Relaxed crystal structures

Mn4RuGe (Cmmm), relaxed in r2SCAN:
{"group": "Cmmm", "cell": {"a": 3.998, "b": 10.625, "c": 4.006}, "sites": [["Mn", "4i", 0, 0.3371, 0], ["Mn", "4j", 0, 0.1649, 0.5], ["Ru", "2a", 0, 0, 0], ["Ge", "2c", 0.5, 0, 0.5]]}
